Relaxed crystal structures

Zn3GaAl4 (R-3m), relaxed in r2SCAN:
{"group": "R-3m", "cell": {"a": 5.631, "c": 13.578}, "sites": [["Ga", "3a", 0, 0, 0], ["Zn", "9e", 0.5, 0, 0], ["Al", "3b", 0, 0, 0.5], ["Al", "9d", 0.5, 0, 0.5]]}

Zn3GaAl4 (R-3m), relaxed in PBEsol:
{"group": "R-3m", "cell": {"a": 5.632, "c": 13.587}, "sites": [["Ga", "3a", 0, 0, 0], ["Zn", "9e", 0.5, 0, 0], ["Al", "3b", 0, 0, 0.5], ["Al", "9d", 0.5, 0, 0.5]]}

Cu4Zn3Ga (Im-3m), relaxed in r2SCAN:
{"group": "Im-3m", "cell": {"a": 5.857}, "sites": [["Ga", "2a", 0, 0, 0], ["Zn", "6b", 0, 0.5, 0.5], ["Cu", "8c", 0.25, 0.25, 0.25]]}

Zn3GaAl4 (P3m1), relaxed in r2SCAN:
{"group": "P3m1", "cell": {"a": 2.81, "c": 18.151}, "sites": [["Al", "1a", 0, 0, 0], ["Al", "1b", "1/3", "2/3", 0.127], ["Al", "1c", "2/3", "1/3", 0.2553], ["Al", "1a", 0, 0, 0.383], ["Ga", "1b", "1/3", "2/3", 0.5139], ["Zn", "1c", "2/3", "1/3", 0.6403], ["Zn", "1b", "1/3", "2/3", 0.7587], ["Zn", "1c", "2/3", "1/3", 0.8771]]}

Ag3Zn4Ga (P-6m2), relaxed in r2SCAN:
{"group": "P-6m2", "cell": {"a": 5.749, "c": 4.365}, "sites": [["Ga", "1a", 0, 0, 0], ["Ag", "3j", 0.4999, 0.5001, 0], ["Zn", "1d", "1/3", "2/3", 0.5], ["Zn", "3k", 0.8321, 0.1679, 0.5]]}

Ag3GaAl4 (R-3m), relaxed in r2SCAN:
{"group": "R-3m", "cell": {"a": 5.921, "c": 13.072}, "sites": [["Ga", "3a", 0, 0, 0], ["Ag", "9e", 0.5, 0, 0], ["Al", "3b", 0, 0, 0.5], ["Al", "9d", 0.5, 0, 0.5]]}

GaSn3Sb4 (Pm-3m), relaxed in r2SCAN:
{"group": "Pm-3m", "cell": {"a": 6.054}, "sites": [["Ga", "1a", 0, 0, 0], ["Sn", "3c", 0, 0.5, 0.5], ["Sb", "1b", 0.5, 0.5, 0.5], ["Sb", "3d", 0.5, 0, 0]]}

Zn4GaAl3 (R-3m), relaxed in r2SCAN:
{"group": "R-3m", "cell": {"a": 5.586, "c": 13.618}, "sites": [["Ga", "3a", 0, 0, 0], ["Al", "9e", 0.5, 0, 0], ["Zn", "3b", 0, 0, 0.5], ["Zn", "9d", 0.5, 0, 0.5]]}

Zn3GaAl4 (R3m), relaxed in r2SCAN:
{"group": "R3m", "cell": {"a": 2.824, "c": 53.975}, "sites": [["Al", "3a", 0, 0, 0], ["Al", "3a", 0, 0, 0.1282], ["Zn", "3a", 0, 0, 0.2527], ["Al", "3a", 0, 0, 0.3759], ["Ga", "3a", 0, 0, 0.5045], ["Zn", "3a", 0, 0, 0.6256], ["Al", "3a", 0, 0, 0.7521], ["Zn", "3a", 0, 0, 0.8798]]}

Zn3GaAl4 (R-3m), relaxed in r2SCAN:
{"group": "R-3m", "cell": {"a": 2.815, "c": 54.574}, "sites": [["Ga", "3a", 0, 0, 0], ["Al", "6c", 0, 0, 0.1255], ["Al", "6c", 0, 0, 0.2502], ["Zn", "6c", 0, 0, 0.3755], ["Zn", "3b", 0, 0, 0.5]]}
